Relaxed point defects in MgP2 (Pna21)

Each is one defect in a periodic cell, named by the atoms that it adds and removes. Nearby atoms may have rearranged, and its site needn't be the most stable one. Unless it was free, the lattice is the bulk crystal's, which may come from another functional.

One Mg vacancy (Mg15P32, charge -2), loosely relaxed in r2SCAN:
47
Lattice="0 10.7508 0 -9.8451 5.3754 0 0 5.3754 10.4807" pbc="T T T"
P -1.191 2.95 0.472
P -1.192 8.333 0.531
P -6.128 10.47 0.529
P -6.197 5.205 0.602
Mg -3.463 7.504 1.346
Mg -8.429 11.269 1.332
Mg -3.451 12.917 1.33
P -9.649 14.663 1.965
P -4.876 4.17 2.068
P -9.803 9.254 2.083
P -4.871 9.532 2.112
P -8.644 7.754 3.114
P -3.692 11.035 3.129
P -8.641 13.118 3.116
P -3.712 5.646 3.155
Mg -1.329 10.215 3.817
Mg -1.435 4.81 3.942
Mg -6.423 8.586 3.946
Mg -6.378 13.975 3.916
P -4.961 6.586 4.732
P -0.07 6.837 4.698
P -4.937 11.961 4.724
P -0.052 12.256 4.687
P -1.222 8.374 5.696
P -6.121 10.466 5.754
P -1.209 13.737 5.778
P -6.133 15.83 5.757
Mg -8.413 16.679 6.542
Mg -3.473 7.534 6.589
Mg -8.4 11.306 6.566
Mg -3.468 12.898 6.605
P -9.782 9.277 7.332
P -9.803 14.657 7.27
P -4.911 9.521 7.372
P -4.91 14.901 7.369
P -3.709 11.023 8.368
P -8.676 13.142 8.362
P -3.737 16.415 8.387
P -8.633 18.508 8.378
Mg -1.446 10.165 9.168
Mg -6.408 13.922 9.245
Mg -1.426 15.604 9.224
Mg -6.427 8.708 9.321
P -0.077 12.197 9.92
P -0.02 6.825 9.951
P -4.94 11.951 9.972
P -4.988 17.361 9.967

One Mg vacancy (Mg15P32, charge -1, atomic moments summing to 0.5 μB), loosely relaxed in r2SCAN:
47
Lattice="0 10.7508 0 -9.8451 5.3754 0 0 5.3754 10.4807" pbc="T T T"
P -1.197 2.897 0.466
P -1.184 8.326 0.543
P -6.131 10.465 0.528
P -6.205 5.225 0.603
Mg -3.461 7.51 1.346
Mg -8.407 11.288 1.324
Mg -3.485 12.904 1.333
P -9.676 14.682 1.979
P -4.888 4.183 2.054
P -9.779 9.244 2.063
P -4.855 9.544 2.098
P -3.704 5.647 3.137
P -3.694 11.045 3.141
P -8.637 13.135 3.103
P -8.644 7.844 3.209
Mg -1.352 10.207 3.835
Mg -1.443 4.812 3.934
Mg -6.374 13.976 3.918
Mg -6.336 8.582 3.954
P -4.929 6.58 4.732
P -0.065 6.845 4.679
P -4.949 11.959 4.731
P -0.045 12.26 4.71
P -1.209 8.372 5.705
P -6.114 15.831 5.748
P -6.121 10.457 5.766
P -1.242 13.736 5.768
Mg -8.408 11.282 6.539
Mg -3.46 7.53 6.597
Mg -3.487 12.883 6.621
Mg -8.375 16.685 6.559
P -9.802 9.264 7.317
P -9.798 14.674 7.274
P -4.909 9.509 7.378
P -4.907 14.904 7.367
P -8.678 13.135 8.331
P -3.717 11.008 8.39
P -3.741 16.417 8.393
P -8.636 18.517 8.379
Mg -1.443 10.17 9.178
Mg -6.4 13.929 9.239
Mg -1.464 15.535 9.214
Mg -6.432 8.712 9.321
P -0.054 6.816 9.884
P -0.068 12.198 9.923
P -4.943 11.965 9.969
P -5.003 17.359 9.961

One P vacancy (Mg16P31, charge +1), relaxed in r2SCAN:
47
Lattice="0 10.7508 0 -9.8451 5.3754 0 0 5.3754 10.4807" pbc="T T T"
P -1.189 8.388 0.514
P -6.134 10.454 0.527
P -6.151 5.154 0.55
P -0.941 2.905 0.819
Mg -8.441 6.023 1.25
Mg -3.459 7.542 1.327
Mg -3.423 12.896 1.349
Mg -8.37 11.315 1.367
P -4.87 4.154 2.054
P -4.884 9.53 2.104
P -9.749 14.685 2.057
P -9.293 8.455 2.59
P -3.697 5.651 3.087
P -3.738 11.043 3.145
P -8.651 13.153 3.138
Mg -6.422 8.599 3.915
Mg -1.399 10.327 3.886
Mg -6.356 13.956 3.927
Mg -1.435 4.836 4.01
P -9.83 17.927 4.371
P -4.985 6.579 4.642
P -0.108 6.91 4.703
P -4.994 11.944 4.735
P -1.258 8.453 5.708
P -1.243 13.718 5.747
P -6.142 15.835 5.699
P -6.188 10.45 5.758
Mg -8.406 16.749 6.438
Mg -3.522 7.553 6.545
Mg -8.45 11.316 6.573
Mg -3.508 12.853 6.613
P -9.828 9.245 7.312
P -0.005 9.369 7.295
P -4.916 14.92 7.307
P -4.956 9.507 7.361
P -8.686 13.211 8.337
P -3.734 10.97 8.413
P -3.774 16.434 8.354
P -8.665 18.478 8.351
Mg -6.439 8.618 9.249
Mg -6.393 13.992 9.177
Mg -1.517 15.565 9.152
Mg -1.429 10.147 9.312
P -0.106 6.859 9.859
P -4.964 11.985 9.945
P -0.074 12.218 9.97
P -4.985 17.356 9.973

One P vacancy (Mg16P31, charge -1), relaxed in r2SCAN:
47
Lattice="0 10.7508 0 -9.8451 5.3754 0 0 5.3754 10.4807" pbc="T T T"
P -1.186 2.924 0.473
P -6.093 10.458 0.525
P -6.041 5.104 0.6
P -1.097 8.374 0.608
Mg -8.358 11.289 1.267
Mg -8.392 5.798 1.399
Mg -3.417 7.563 1.354
Mg -3.406 12.842 1.406
P -9.769 9.244 2.016
P -4.895 9.501 2.131
P -4.735 4.198 2.152
P -9.644 14.435 2.298
P -8.682 7.723 3.133
P -3.668 5.77 3.217
P -3.648 10.941 3.172
P -8.582 12.741 3.293
Mg -1.28 5.041 3.894
Mg -6.364 13.872 3.863
Mg -6.448 8.664 4.002
Mg -1.422 9.922 4.111
P -4.884 11.973 4.703
P -0.176 12.232 4.679
P -5.021 6.635 4.761
P -6.271 10.647 5.71
P -1.209 13.856 5.692
P -6.167 15.821 5.716
P -1.232 8.036 5.874
Mg -8.768 11.837 6.09
Mg -8.475 16.635 6.533
Mg -3.565 7.633 6.649
Mg -3.46 12.967 6.568
P -9.729 9.41 7.208
P -0.023 9.208 7.318
P -5.068 9.642 7.315
P -4.916 14.935 7.347
P -3.775 11.054 8.342
P -8.64 18.578 8.295
P -8.601 13.166 8.359
P -3.732 16.434 8.381
Mg -6.397 8.634 9.246
Mg -1.485 10.197 9.165
Mg -6.364 13.976 9.225
Mg -1.396 15.586 9.156
P -9.826 12.182 9.945
P -0.066 12.264 9.871
P -4.925 11.987 9.991
P -4.942 17.358 9.998

One interstitial Mg atom (Mg17P32, charge +2), relaxed in r2SCAN:
49
Lattice="0 10.7508 0 -9.8451 5.3754 0 0 5.3754 10.4807" pbc="T T T"
P -1.18 2.916 0.509
P -1.256 8.341 0.46
P -6.127 10.43 0.519
P -6.194 5.01 0.621
Mg -8.406 11.294 1.217
Mg -3.457 12.867 1.29
Mg -8.435 5.93 1.371
Mg -3.488 7.57 1.362
P -9.738 9.249 1.995
P -0.005 9.268 2.017
P -4.892 4.091 2.166
P -4.911 9.554 2.164
P -8.718 13.117 3.038
P -3.715 11.071 3.133
P -3.755 5.639 3.188
P -8.644 7.788 3.175
Mg -1.286 4.923 3.791
Mg -1.477 10.179 3.901
Mg -6.559 13.903 3.924
Mg -6.416 8.697 4.044
P -0.155 12.245 4.645
P -0.056 6.882 4.69
P -5.015 6.593 4.786
P -4.876 12.044 4.76
Mg -3.855 14.566 4.993
P -1.233 8.361 5.73
P -1.323 13.739 5.708
P -6.09 10.592 5.841
P -6.171 15.78 5.767
Mg -8.494 16.675 6.529
Mg -3.467 7.546 6.62
Mg -8.419 11.33 6.563
Mg -3.337 12.581 6.896
P -0.032 3.946 7.244
P -9.825 14.649 7.296
P -4.935 9.508 7.383
P -4.839 14.869 7.378
P -8.648 13.159 8.346
P -8.724 18.556 8.283
P -3.718 16.427 8.387
P -3.771 10.855 8.605
Mg -6.47 8.575 9.222
Mg -1.419 10.134 9.23
Mg -1.451 15.598 9.184
Mg -6.399 13.907 9.252
P -0.018 6.823 9.915
P -0.108 12.237 9.86
P -5.003 17.321 9.944
P -5.023 11.888 10.088

One interstitial Mg atom (Mg17P32, charge +1, atomic moments summing to 0.3 μB), relaxed in r2SCAN:
49
Lattice="0 10.7508 0 -9.8451 5.3754 0 0 5.3754 10.4807" pbc="T T T"
P -1.189 2.922 0.507
P -1.255 8.338 0.466
P -6.12 10.437 0.514
P -6.19 5.036 0.595
Mg -8.396 11.29 1.23
Mg -8.434 5.922 1.349
Mg -3.51 7.585 1.35
Mg -3.458 12.886 1.359
P -9.739 9.246 1.997
P -0.011 9.269 2.031
P -4.905 4.101 2.163
P -4.923 9.555 2.172
P -8.716 13.117 3.05
P -3.754 5.676 3.157
P -8.652 7.768 3.156
P -3.752 11.088 3.178
Mg -1.315 4.904 3.784
Mg -1.5 10.191 3.907
Mg -6.537 13.897 3.927
Mg -6.424 8.659 4.031
P -0.059 6.865 4.693
P -0.149 12.244 4.655
P -4.997 6.61 4.773
P -4.912 12.054 4.817
Mg -3.848 14.542 4.931
P -1.228 8.359 5.727
P -1.314 13.752 5.712
P -6.144 15.781 5.748
P -6.129 10.506 5.814
Mg -8.464 16.681 6.524
Mg -3.475 7.561 6.619
Mg -8.411 11.306 6.572
Mg -3.349 12.608 6.887
P -0.008 3.927 7.28
P -9.816 14.656 7.294
P -4.963 9.491 7.384
P -4.831 14.863 7.372
P -8.642 13.161 8.34
P -8.696 18.533 8.31
P -3.714 16.437 8.383
P -3.771 10.864 8.581
Mg -6.45 8.574 9.241
Mg -1.429 10.142 9.223
Mg -6.389 13.926 9.24
Mg -1.453 15.593 9.182
P -0.025 6.83 9.907
P -0.098 12.228 9.877
P -4.97 17.332 9.965
P -5.02 11.909 10.054

One interstitial P atom (Mg16P33, charge +1), loosely relaxed in r2SCAN:
49
Lattice="0 10.7508 0 -9.8451 5.3754 0 0 5.3754 10.4807" pbc="T T T"
P -6.137 5.151 0.499
P -1.164 8.33 0.501
P -6.054 10.53 0.53
P -1.21 3.1 0.657
Mg -3.44 7.547 1.332
Mg -8.331 11.301 1.347
Mg -8.308 5.925 1.439
Mg -3.518 12.989 1.383
P -9.746 14.645 2.031
P -4.968 4.194 2.124
P -4.797 9.595 2.092
P -9.707 9.295 2.201
P -3.683 5.651 3.066
P -3.702 11.13 3.148
P -8.636 13.147 3.122
P -8.56 7.758 3.205
Mg -1.413 10.292 3.833
Mg -6.288 8.639 3.936
Mg -1.501 4.732 3.978
Mg -6.432 14.022 4.083
P -4.836 6.671 4.642
P -0.129 6.813 4.586
P -4.973 12.011 4.735
P -9.779 17.517 4.776
P -1.316 8.34 5.514
P -6.099 10.471 5.743
P -5.939 15.944 5.749
P -1.177 13.607 5.751
Mg -8.43 11.153 6.341
Mg -3.493 7.589 6.569
Mg -3.441 12.872 6.585
Mg -8.15 16.792 6.663
P -0.295 9.016 7.329
P -9.821 9.227 7.301
P -7.927 14.176 7.251
P -4.637 15.023 7.286
P -4.89 9.563 7.353
P -9.266 12.659 8.219
P -3.735 11.067 8.39
P -3.608 16.551 8.411
P -8.617 18.555 8.403
Mg -6.374 8.662 9.222
Mg -6.162 14.16 9.164
Mg -1.425 15.562 9.219
Mg -1.514 10.286 9.306
P -4.977 12.026 9.947
P -9.842 17.582 9.949
P -4.929 17.425 9.954
P -0.125 6.867 10.216

One interstitial P atom (Mg16P33, charge +3), loosely relaxed in r2SCAN:
49
Lattice="0 10.7508 0 -9.8451 5.3754 0 0 5.3754 10.4807" pbc="T T T"
P -1.306 8.333 0.444
P -6.071 10.525 0.548
P -1.128 2.921 0.587
P -6.096 5.161 0.798
Mg -8.665 5.62 1.077
Mg -8.362 11.331 1.261
Mg -3.382 12.822 1.319
Mg -3.502 7.617 1.433
P -9.604 9.198 2.031
P -4.823 4.037 2.142
P -0.105 9.188 2.081
P -4.817 9.689 2.195
P -6.639 6.922 2.413
P -3.718 5.621 3.135
P -8.733 13.097 3.087
P -3.694 11.199 3.249
P -8.557 7.787 3.314
Mg -1.374 4.764 3.94
Mg -1.507 10.192 3.946
Mg -6.492 13.876 3.939
Mg -6.333 9.059 4.089
P -5.381 6.467 4.28
P -0.102 6.817 4.686
P -4.936 12.095 4.828
P -0.022 12.111 4.752
P -1.274 8.329 5.682
P -1.156 13.67 5.719
P -6.356 15.755 5.657
P -6.134 10.676 5.936
Mg -8.477 11.349 6.603
Mg -3.461 7.726 6.733
Mg -3.456 12.971 6.682
Mg -8.478 16.637 6.697
P -4.962 15.015 7.207
P -9.801 9.255 7.289
P -0.115 9.271 7.322
P -4.947 9.658 7.48
P -8.706 13.212 8.348
P -3.812 16.507 8.283
P -8.679 18.535 8.417
P -3.785 11.132 8.575
Mg -1.562 15.568 9.087
Mg -6.441 8.567 9.231
Mg -6.454 14.09 9.201
Mg -1.51 10.189 9.283
P -0.12 6.839 9.831
P -0.115 12.212 9.937
P -4.935 17.4 9.963
P -5.049 12.086 10.102

One interstitial P atom (Mg16P33, charge -1), relaxed in r2SCAN:
49
Lattice="0 10.7508 0 -9.8451 5.3754 0 0 5.3754 10.4807" pbc="T T T"
P -1.38 2.947 0.276
P -6.157 5.086 0.536
P -1.2 8.298 0.472
P -6.13 10.455 0.582
Mg -3.46 7.508 1.344
Mg -8.426 11.292 1.347
Mg -8.416 5.992 1.382
Mg -3.516 12.904 1.353
P -0.241 4.054 1.857
P -9.831 14.659 2.037
P -4.902 4.167 2.127
P -4.831 9.53 2.132
P -8.234 8.472 2.223
P -3.689 5.646 3.136
P -8.638 13.179 3.098
P -3.72 11.066 3.151
Mg -1.441 4.808 3.942
P -8.345 6.918 3.871
Mg -1.519 10.108 3.947
Mg -6.328 8.57 4.034
Mg -6.413 14.045 4
P -0.018 6.827 4.657
P -4.986 11.983 4.736
P -4.833 6.58 4.781
P -0.387 12.14 4.887
P -1.166 8.298 5.76
P -6.109 10.455 5.78
P -1.289 13.868 5.832
P -6.079 15.879 5.798
Mg -8.372 11.305 6.546
Mg -8.386 16.718 6.495
Mg -3.533 12.95 6.611
Mg -3.403 7.485 6.672
P -9.782 9.337 7.343
P -9.716 14.631 7.265
P -4.841 9.538 7.359
P -4.943 14.908 7.423
P -8.626 18.549 8.318
P -3.73 11.081 8.384
P -8.645 13.107 8.371
P -3.755 16.394 8.456
Mg -1.425 10.244 9.066
Mg -6.377 8.611 9.208
Mg -1.482 15.553 9.207
Mg -6.446 13.969 9.314
P -0.108 6.822 9.914
P 0 12.216 9.886
P -4.987 11.963 9.988
P -5.009 17.343 10.005

One interstitial P atom (Mg16P33, charge -3), relaxed in r2SCAN:
49
Lattice="0 10.7508 0 -9.8451 5.3754 0 0 5.3754 10.4807" pbc="T T T"
P -1.234 3.078 0.347
P -1.209 8.27 0.506
P -6.052 10.466 0.622
P -6.253 4.922 0.671
Mg -8.319 11.389 1.344
Mg -8.52 5.845 1.354
Mg -3.479 7.491 1.4
Mg -3.403 12.959 1.395
P -9.826 9.438 1.928
P -0.112 9.293 2.189
P -4.746 9.578 2.194
P -4.937 4.085 2.255
P -8.368 8.012 2.68
P -8.677 13.192 3.131
P -3.766 5.648 3.226
P -3.674 11.144 3.241
Mg -1.457 4.767 3.9
Mg -6.301 8.628 3.974
Mg -6.484 14.026 4.103
Mg -1.403 10.368 4.24
P -9.397 17.631 4.238
P -9.841 12.116 4.685
P -4.99 6.604 4.838
P -5.044 12.007 4.761
P -0.833 13.634 5.565
P -1.136 8.222 5.798
P -6.083 10.406 5.799
P -6.208 15.881 5.868
P -1.43 11.725 6.424
Mg -8.594 16.706 6.508
Mg -8.337 11.246 6.56
Mg -3.436 7.529 6.669
Mg -3.605 12.88 6.682
P -9.75 9.301 7.323
P -9.667 14.515 7.339
P -4.827 9.568 7.441
P -4.98 14.894 7.438
P -8.546 18.562 8.325
P -8.593 12.978 8.412
P -3.736 16.383 8.429
P -3.878 11.173 8.607
Mg -1.401 10.438 8.934
Mg -6.326 8.576 9.246
Mg -1.478 15.471 9.172
Mg -6.449 13.973 9.355
P -0.134 6.79 9.927
P -9.748 17.627 9.929
P -4.91 17.349 10.046
P -5.178 11.927 10.205

One interstitial P atom (Mg16P33, charge +2, atomic moments summing to 0.5 μB), relaxed in r2SCAN:
49
Lattice="0 10.7508 0 -9.8451 5.3754 0 0 5.3754 10.4807" pbc="T T T"
P -5.978 4.906 0.424
P -1.302 8.325 0.487
P -6.033 10.545 0.485
P -1.048 2.911 0.661
Mg -8.345 5.537 1.085
Mg -8.339 11.332 1.269
Mg -3.358 12.885 1.309
Mg -3.557 7.569 1.378
P -4.852 4.061 2.085
P -0.041 9.226 2.057
P -4.777 9.697 2.114
P -9.63 9.268 2.159
P -6.969 6.887 2.859
P -3.856 5.67 3.138
P -8.716 13.108 3.087
P -3.653 11.195 3.181
P -8.665 8.037 3.677
Mg -1.454 10.214 3.935
Mg -6.482 13.94 3.895
Mg -1.494 4.845 3.96
Mg -6.351 9.174 3.957
P -5.434 6.48 4.474
P -0.103 6.833 4.676
P -4.904 12.131 4.729
P -0.183 12.247 4.872
P -1.276 8.33 5.691
P -6.378 15.708 5.749
P -1.284 13.826 5.842
P -6.094 10.73 5.864
Mg -3.593 7.622 6.461
Mg -8.453 11.334 6.572
Mg -3.506 12.961 6.67
Mg -8.554 16.619 6.697
P -4.884 9.634 7.322
P -5 14.946 7.292
P -0.107 9.218 7.357
P -9.796 9.309 7.367
P -3.771 16.481 8.204
P -3.695 11.076 8.435
P -8.696 13.153 8.375
P -8.703 18.518 8.415
Mg -6.377 8.504 9.062
Mg -6.434 13.999 9.234
Mg -1.533 15.602 9.164
Mg -1.482 10.135 9.308
P -4.864 17.399 9.901
P -0.016 6.799 9.96
P -4.995 11.964 9.984
P -0.121 12.202 9.96

One interstitial P atom (Mg16P33, charge -2, atomic moments summing to 0.3 μB), loosely relaxed in r2SCAN:
49
Lattice="0 10.7508 0 -9.8451 5.3754 0 0 5.3754 10.4807" pbc="T T T"
P -1.236 3.076 0.333
P -1.219 8.303 0.51
P -6.05 10.472 0.626
P -6.249 4.93 0.696
Mg -8.52 5.855 1.343
Mg -8.322 11.39 1.342
Mg -3.472 7.482 1.405
Mg -3.398 12.945 1.382
P -9.822 9.421 1.907
P -0.111 9.295 2.188
P -4.726 9.585 2.178
P -4.914 4.081 2.253
P -8.366 8.018 2.693
P -8.681 13.195 3.137
P -3.755 5.636 3.227
P -3.669 11.143 3.238
Mg -1.443 4.772 3.884
Mg -6.279 8.629 3.959
Mg -6.476 14.021 4.095
Mg -1.404 10.379 4.245
P -9.405 17.671 4.275
P -0.007 6.749 4.689
P -5.061 11.984 4.747
P -4.98 6.595 4.827
P -0.833 13.618 5.574
P -1.142 8.23 5.79
P -6.095 10.402 5.805
P -6.198 15.884 5.868
P -1.449 11.733 6.441
Mg -8.585 16.703 6.52
Mg -8.343 11.253 6.564
Mg -3.434 7.528 6.665
Mg -3.652 12.838 6.692
P -9.735 9.281 7.308
P -9.671 14.512 7.325
P -4.838 9.559 7.442
P -4.958 14.904 7.431
P -8.587 12.994 8.412
P -3.729 16.389 8.426
P -8.554 18.551 8.353
P -3.893 11.143 8.611
Mg -1.408 10.437 8.928
Mg -1.469 15.492 9.16
Mg -6.332 8.579 9.262
Mg -6.436 13.974 9.35
P -0.129 6.803 9.924
P -9.783 17.641 9.948
P -4.912 17.343 10.037
P -5.18 11.917 10.21

Mg in place of one P atom (Mg17P31, charge +1), relaxed in r2SCAN:
48
Lattice="0 10.7508 0 -9.8451 5.3754 0 0 5.3754 10.4807" pbc="T T T"
Mg -8.561 15.419 0.088
P -6.104 10.574 0.547
P -1.056 3.037 0.641
P -6.123 5.196 0.621
P -1.28 8.523 0.559
Mg -8.378 11.431 1.336
Mg -3.525 7.561 1.399
Mg -3.381 12.911 1.414
P -4.853 4.153 2.11
P -9.506 9.341 2.106
P -4.928 9.576 2.147
P -9.839 14.793 2.177
Mg -9.393 6.858 2.364
P -3.693 5.659 3.16
P -3.711 11.037 3.204
P -8.645 13.269 3.159
Mg -1.313 4.805 3.894
Mg -6.456 8.617 3.986
Mg -6.366 14.034 3.987
Mg -1.475 10.263 4.24
P -5.001 6.598 4.689
P -0.033 6.907 4.698
P -4.967 12.011 4.745
P -9.742 17.542 4.869
P -1.158 13.724 5.74
P -6.138 10.507 5.768
P -6.155 15.869 5.788
P -1.146 8.337 5.874
Mg -3.477 7.547 6.533
Mg -8.378 11.363 6.565
Mg -3.444 12.956 6.607
Mg -8.347 16.719 6.75
P -9.834 9.381 7.298
P -4.842 9.57 7.303
P -9.722 14.64 7.432
P -4.913 14.932 7.359
P -3.762 16.473 8.329
P -3.702 11.056 8.386
P -8.589 13.108 8.466
P -8.666 18.759 8.549
Mg -1.577 15.657 9.106
Mg -6.159 8.634 9.224
Mg -1.43 10.229 9.244
Mg -6.356 14.023 9.292
P -0.068 6.831 9.972
P -4.948 11.986 9.965
P -0.122 12.366 10.025
P -4.859 17.386 10.01

Mg in place of one P atom (Mg17P31, charge +3), relaxed in r2SCAN:
48
Lattice="0 10.7508 0 -9.8451 5.3754 0 0 5.3754 10.4807" pbc="T T T"
P -6.099 10.509 0.529
P -6.152 5.177 0.594
P -1.173 8.568 0.618
P -0.727 2.841 1.003
Mg -3.486 7.613 1.378
Mg -8.339 11.359 1.362
Mg -3.269 12.874 1.405
P -4.868 4.094 2.057
P -4.914 9.568 2.146
P -9.607 14.752 2.221
Mg -7.697 6.172 2.413
P -9.097 8.327 2.812
P -3.827 5.687 3.105
P -3.691 11.033 3.163
P -8.638 13.089 3.217
Mg -6.534 8.859 3.965
Mg -1.391 10.372 4.001
Mg -6.326 13.87 3.972
Mg -1.672 4.98 4.288
P -5.283 6.588 4.521
P -0.024 12.55 4.558
P -0.137 6.935 4.782
P -4.854 12.002 4.768
P -6.305 15.808 5.69
P -1.272 8.49 5.773
P -6.123 10.6 5.819
P -1.217 13.807 5.896
Mg -3.629 7.626 6.417
Mg -8.395 11.426 6.606
Mg -8.482 16.791 6.571
Mg -3.475 12.896 6.717
P -4.979 14.95 7.257
P -9.785 9.384 7.414
P -0.052 9.392 7.408
P -4.905 9.595 7.357
P -3.828 16.494 8.227
P -8.681 13.246 8.398
P -3.701 11.001 8.512
P -8.673 18.629 8.552
Mg -1.638 15.723 9.127
Mg -6.208 8.535 9.196
Mg -6.396 14.038 9.193
Mg -1.416 10.113 9.454
P -0.018 6.844 9.936
P -4.977 12.026 9.983
P -4.859 17.355 10.008
P -0.144 12.317 10.094
Mg -8.657 20.714 10.37

Mg in place of one P atom (Mg17P31, charge -1), relaxed in r2SCAN:
48
Lattice="0 10.7508 0 -9.8451 5.3754 0 0 5.3754 10.4807" pbc="T T T"
P -1.25 3.017 0.239
P -6.161 10.43 0.526
P -6.156 5.203 0.565
P -1.135 8.391 0.563
Mg -3.456 12.924 1.239
Mg -8.47 6.233 1.303
Mg -3.418 7.54 1.352
Mg -8.452 11.145 1.375
P -9.654 8.864 1.881
P -4.864 4.178 2.066
P -4.905 9.502 2.107
P -9.713 14.744 2.116
P -3.58 5.599 3.074
P -3.717 11.04 3.062
P -8.55 13.164 3.073
Mg -1.231 4.766 3.678
Mg -6.347 8.409 4.025
Mg -1.526 10.125 3.99
Mg -6.32 14.004 3.963
Mg -9.238 7.658 4.103
P -9.787 12.158 4.609
P -4.717 6.548 4.726
P -4.919 11.957 4.689
P -1.07 8.252 5.736
P -6.004 10.398 5.719
P -6.034 15.893 5.723
P -0.933 11.804 5.763
P -1.165 13.986 5.775
Mg -8.279 11.203 6.486
Mg -3.378 12.882 6.525
Mg -8.342 16.703 6.518
Mg -3.331 7.482 6.659
P -9.568 14.545 7.236
P -4.9 14.867 7.326
P -9.721 9.332 7.437
P -4.771 9.531 7.371
P -8.558 12.985 8.328
P -3.69 11.098 8.4
P -3.761 16.36 8.407
P -8.573 18.516 8.387
Mg -1.327 10.302 8.924
Mg -6.343 8.67 9.237
Mg -6.385 13.969 9.196
Mg -1.511 15.506 9.19
P -0.148 6.78 9.784
P -4.927 12.017 9.98
P -0.009 12.247 9.98
P -5.017 17.313 9.961

Mg in place of one P atom (Mg17P31, charge +2, atomic moments summing to 0.5 μB), relaxed in r2SCAN:
48
Lattice="0 10.7508 0 -9.8451 5.3754 0 0 5.3754 10.4807" pbc="T T T"
Mg -8.571 15.381 0.033
P -6.094 10.568 0.543
P -6.163 5.234 0.63
P -1.258 8.513 0.569
P -1.029 3 0.68
Mg -3.516 7.551 1.386
Mg -8.354 11.374 1.378
Mg -3.4 12.935 1.393
P -4.886 4.159 2.087
P -4.879 9.594 2.113
P -9.486 9.234 2.189
P -9.81 14.773 2.179
Mg -9.344 6.714 2.264
P -3.703 5.646 3.136
P -3.708 11.075 3.182
P -8.653 13.227 3.179
Mg -1.353 4.819 3.899
Mg -6.317 8.659 3.983
Mg -6.368 14.03 3.977
Mg -1.511 10.26 4.171
P -4.979 6.596 4.679
P -0.076 6.923 4.722
P -4.968 12.02 4.732
P -9.793 17.622 4.862
P -6.137 10.521 5.769
P -1.157 13.741 5.8
P -6.151 15.875 5.762
P -1.164 8.396 5.869
Mg -3.479 7.56 6.539
Mg -8.385 11.369 6.568
Mg -3.5 12.948 6.623
Mg -8.308 16.75 6.745
P -4.851 9.576 7.304
P -4.929 14.944 7.349
P -9.828 9.372 7.372
P -9.733 14.686 7.431
P -3.776 16.478 8.324
P -3.708 11.052 8.401
P -8.589 13.142 8.442
P -8.651 18.719 8.57
Mg -1.612 15.661 9.142
Mg -6.145 8.655 9.238
Mg -1.44 10.225 9.265
Mg -6.354 14.029 9.286
P -0.062 6.837 9.934
P -4.958 11.995 9.965
P -4.873 17.392 10
P -0.109 12.337 10.06

P in place of one Mg atom (Mg15P33, charge +1), loosely relaxed in r2SCAN:
48
Lattice="0 10.7508 0 -9.8451 5.3754 0 0 5.3754 10.4807" pbc="T T T"
P -5.956 5.406 0.336
P -1.238 8.42 0.488
P -6.142 10.482 0.488
P -1.249 2.963 0.607
Mg -3.473 7.53 1.332
Mg -8.349 11.372 1.354
Mg -3.573 12.917 1.394
P -8.752 5.803 1.464
P -4.902 4.275 1.96
P -9.716 9.196 2.062
P -4.913 9.535 2.066
P -0.257 9.414 2.19
P -8.765 7.494 3.039
P -3.663 5.651 3.092
P -8.679 13.346 3.083
P -3.801 11.045 3.164
Mg -1.399 4.861 3.92
Mg -6.381 8.477 3.864
Mg -6.371 14.14 3.864
Mg -1.685 10.153 4.24
P -0.006 6.932 4.649
P -5.128 11.996 4.647
P -4.871 6.604 4.673
P -0.118 12.092 4.789
P -6.203 10.423 5.681
P -1.206 13.723 5.687
P -6.083 15.902 5.733
P -1.068 8.298 5.964
Mg -3.532 12.942 6.446
Mg -3.441 7.511 6.577
Mg -8.401 11.278 6.572
Mg -8.332 16.633 6.669
P -4.874 9.506 7.223
P -9.828 9.268 7.285
P -4.876 14.949 7.32
P -9.566 14.461 7.547
P -3.504 10.952 8.067
P -3.75 16.465 8.385
P -8.639 18.565 8.387
P -8.501 12.895 8.624
Mg -1.531 15.533 9.128
Mg -6.349 8.766 9.198
Mg -1.366 10.189 9.196
Mg -6.202 13.879 9.264
P -4.557 11.986 9.727
P -0.04 12.287 9.992
P -5.002 17.397 9.953
P -0.09 6.704 10.236

P in place of one Mg atom (Mg15P33, charge +3), loosely relaxed in r2SCAN:
48
Lattice="0 10.7508 0 -9.8451 5.3754 0 0 5.3754 10.4807" pbc="T T T"
P -1.148 8.454 0.449
P -6.246 5.065 0.529
P -6.094 10.532 0.531
P -1.17 2.881 0.595
P -8.5 5.897 1.289
Mg -8.325 11.381 1.285
Mg -3.457 7.613 1.362
Mg -3.552 12.93 1.408
P -9.618 9.194 1.981
P -9.817 14.805 2.03
P -4.86 9.597 2.104
P -5.031 4.239 2.155
P -8.594 7.565 2.985
P -3.712 5.678 3.075
P -8.565 13.292 3.051
P -3.754 11.102 3.195
Mg -1.4 4.809 3.848
Mg -6.274 8.525 3.933
Mg -1.546 10.205 4.035
Mg -6.366 14.016 4.11
P -0.054 6.946 4.538
P -4.863 6.581 4.738
P -9.839 17.477 4.659
P -5.018 11.959 4.785
P -1.197 13.64 5.603
P -6.18 10.416 5.748
P -1.154 8.338 5.791
P -6.025 15.874 5.835
Mg -8.442 11.276 6.476
Mg -3.445 7.565 6.605
Mg -3.478 12.866 6.629
Mg -8.337 16.597 6.594
P -9.842 9.223 7.192
P -4.945 9.523 7.353
P -9.753 14.549 7.42
P -4.772 14.953 7.401
P -8.713 18.484 8.309
P -8.537 13.048 8.415
P -3.682 16.519 8.426
P -3.852 11.009 8.485
Mg -6.463 8.526 9.117
Mg -1.468 15.54 9.066
Mg -1.51 10.168 9.223
Mg -6.349 14.082 9.226
P -0.079 12.238 9.935
P -4.952 17.419 9.982
P -5.073 12.026 10.055
P -9.815 12.12 10.066
